Relaxed crystal structures

Sm3MnGaS7 (P63), relaxed in r2SCAN:
{"group": "P6_3", "cell": {"a": 9.87, "c": 6.16}, "sites": [["Sm", "6c", 0.1509, 0.378, 0], ["Mn", "2a", 0, 0, 0.3087], ["Ga", "2b", "1/3", "2/3", 0.4227], ["S", "2b", "1/3", "2/3", 0.7871], ["S", "6c", 0.0999, 0.2399, 0.5746], ["S", "6c", 0.093, 0.5729, 0.2691]]}

CuMnGaSe3 (Cm), relaxed in r2SCAN:
{"group": "Cm", "cell": {"a": 13.312, "b": 3.985, "c": 5.722, "beta": 115.4}, "sites": [["Cu", "2a", 0, 0, 0], ["Mn", "2a", 0.3332, 0, 0.325], ["Ga", "2a", 0.6611, 0, 0.6381], ["Se", "2a", 0.1585, 0, 0.8941], ["Se", "2a", 0.5014, 0, 0.233], ["Se", "2a", 0.8335, 0, 0.5936]]}

CuMnGaSe3 (Cc), relaxed in r2SCAN:
{"group": "Cc", "cell": {"a": 6.933, "b": 12.103, "c": 6.932, "beta": 109.6}, "sites": [["Ga", "4a", 0, 0.0812, 0], ["Cu", "4a", -0.0191, 0.4159, -0.0149], ["Mn", "4a", -0.0144, 0.7477, -0.01], ["Se", "4a", 0.3647, 0.0767, 0.118], ["Se", "4a", 0.3549, 0.4211, 0.1216], ["Se", "4a", 0.3707, 0.7478, 0.106]]}

MnScGaS4 (Pnma), relaxed in r2SCAN:
{"group": "Pnma", "cell": {"a": 12.828, "b": 7.388, "c": 6.089}, "sites": [["Mn", "4a", 0, 0, 0], ["Sc", "4c", 0.2337, 0.25, 0.5033], ["Ga", "4c", 0.4118, 0.25, 0.9248], ["S", "4c", 0.0709, 0.25, 0.7435], ["S", "4c", 0.4098, 0.25, 0.2906], ["S", "8d", 0.1686, 0.5113, 0.252]]}

MnScGaS4 (Imma), relaxed in r2SCAN:
{"group": "Imma", "cell": {"a": 7.381, "b": 7.313, "c": 10.426}, "sites": [["Ga", "4e", 0, 0.25, 0.117], ["Mn", "4b", 0, 0, 0.5], ["Sc", "4d", 0.25, 0.25, 0.75], ["S", "8h", 0, -0.004, 0.2516], ["S", "8i", 0.2595, 0.25, -0.0037]]}

Cs4FeGa3S8 (P1), relaxed in r2SCAN:
{"group": "P1", "cell": {"a": 5.869, "b": 7.223, "c": 12.184, "alpha": 87.11, "beta": 82.76, "gamma": 78.44}, "sites": [["Cs", "1a", 0, 0, 0], ["Cs", "1a", 0.1451, 0.0667, 0.3556], ["Cs", "1a", 0.4996, 0.4996, 0.5006], ["Cs", "1a", 0.6439, 0.5645, 0.8557], ["Fe", "1a", 0.824, 0.0275, 0.6764], ["Ga", "1a", 0.3211, 0.0362, 0.6797], ["Ga", "1a", 0.3249, 0.529, 0.1764], ["Ga", "1a", 0.8216, 0.5387, 0.1799], ["S", "1a", 0.0189, 0.2717, 0.6381], ["S", "1a", 0.0271, 0.5936, 0.318], ["S", "1a", 0.119, 0.4738, 0.0385], ["S", "1a", 0.1256, 0.7922, 0.718], ["S", "1a", 0.5195, 0.7732, 0.1375], ["S", "1a", 0.5266, 0.0901, 0.818], ["S", "1a", 0.6185, 0.9731, 0.5381], ["S", "1a", 0.6268, 0.2943, 0.2185]]}
